Relaxed structures: Sc2Rh5ZnB2

One point defect at a time was put into Sc2Rh5ZnB2: B-on-Zn antisite; Rh-on-Zn antisite. The perfect cell has 40 atoms. Its lattice was held, and the atoms relaxed.

A neutral B-on-Zn antisite in Sc2Rh5ZnB2 (P4/mbm), 40-atom cell, relaxed in r2SCAN:
{"group": "P4/m", "cell": {"a": 9.27, "c": 6.088}, "sites": [["B", "1a", 0, 0, 0], ["B", "4j", 0.1256, 0.3734, 0], ["B", "4k", 0.1229, 0.3688, 0.5], ["Rh", "4i", 0, 0.5, 0.2527], ["Rh", "8l", 0.0663, 0.2095, 0.234], ["Rh", "8l", 0.2819, 0.4249, 0.254], ["Sc", "4j", 0.1828, 0.6647, 0], ["Sc", "4k", 0.1674, 0.685, 0.5], ["Zn", "1b", 0, 0, 0.5], ["Zn", "1c", 0.5, 0.5, 0], ["Zn", "1d", 0.5, 0.5, 0.5]]}

A neutral B-on-Zn antisite in Sc2Rh5ZnB2 (P4/mbm), 40-atom cell, relaxed in PBEsol:
{"group": "P4/m", "cell": {"a": 9.215, "c": 6.059}, "sites": [["B", "1a", 0, 0, 0], ["B", "4j", 0.1255, 0.3743, 0], ["B", "4k", 0.1223, 0.3681, 0.5], ["Rh", "4i", 0, 0.5, 0.2528], ["Rh", "8l", 0.0659, 0.2092, 0.2336], ["Rh", "8l", 0.2822, 0.4254, 0.2541], ["Sc", "4j", 0.1825, 0.6655, 0], ["Sc", "4k", 0.168, 0.6845, 0.5], ["Zn", "1b", 0, 0, 0.5], ["Zn", "1c", 0.5, 0.5, 0], ["Zn", "1d", 0.5, 0.5, 0.5]]}

A neutral Rh-on-Zn antisite in Sc2Rh5ZnB2 (P4/mbm), 40-atom cell, relaxed in r2SCAN:
{"group": "P4/m", "cell": {"a": 9.27, "c": 6.088}, "sites": [["B", "4j", 0.129, 0.3796, 0], ["B", "4k", 0.1262, 0.3741, 0.5], ["Rh", "1a", 0, 0, 0], ["Rh", "4i", 0, 0.5, 0.2519], ["Rh", "8l", 0.0728, 0.2203, 0.2416], ["Rh", "8l", 0.2836, 0.4311, 0.253], ["Sc", "4j", 0.1803, 0.6709, 0], ["Sc", "4k", 0.1707, 0.6813, 0.5], ["Zn", "1b", 0, 0, 0.5], ["Zn", "1c", 0.5, 0.5, 0], ["Zn", "1d", 0.5, 0.5, 0.5]]}

A neutral Rh-on-Zn antisite in Sc2Rh5ZnB2 (P4/mbm), 40-atom cell, relaxed in PBEsol:
{"group": "P4/m", "cell": {"a": 9.215, "c": 6.059}, "sites": [["B", "4j", 0.1288, 0.3801, 0], ["B", "4k", 0.1259, 0.374, 0.5], ["Rh", "1a", 0, 0, 0], ["Rh", "4i", 0, 0.5, 0.252], ["Rh", "8l", 0.0724, 0.22, 0.2415], ["Rh", "8l", 0.284, 0.4312, 0.253], ["Sc", "4j", 0.1799, 0.6715, 0], ["Sc", "4k", 0.1712, 0.6811, 0.5], ["Zn", "1b", 0, 0, 0.5], ["Zn", "1c", 0.5, 0.5, 0], ["Zn", "1d", 0.5, 0.5, 0.5]]}
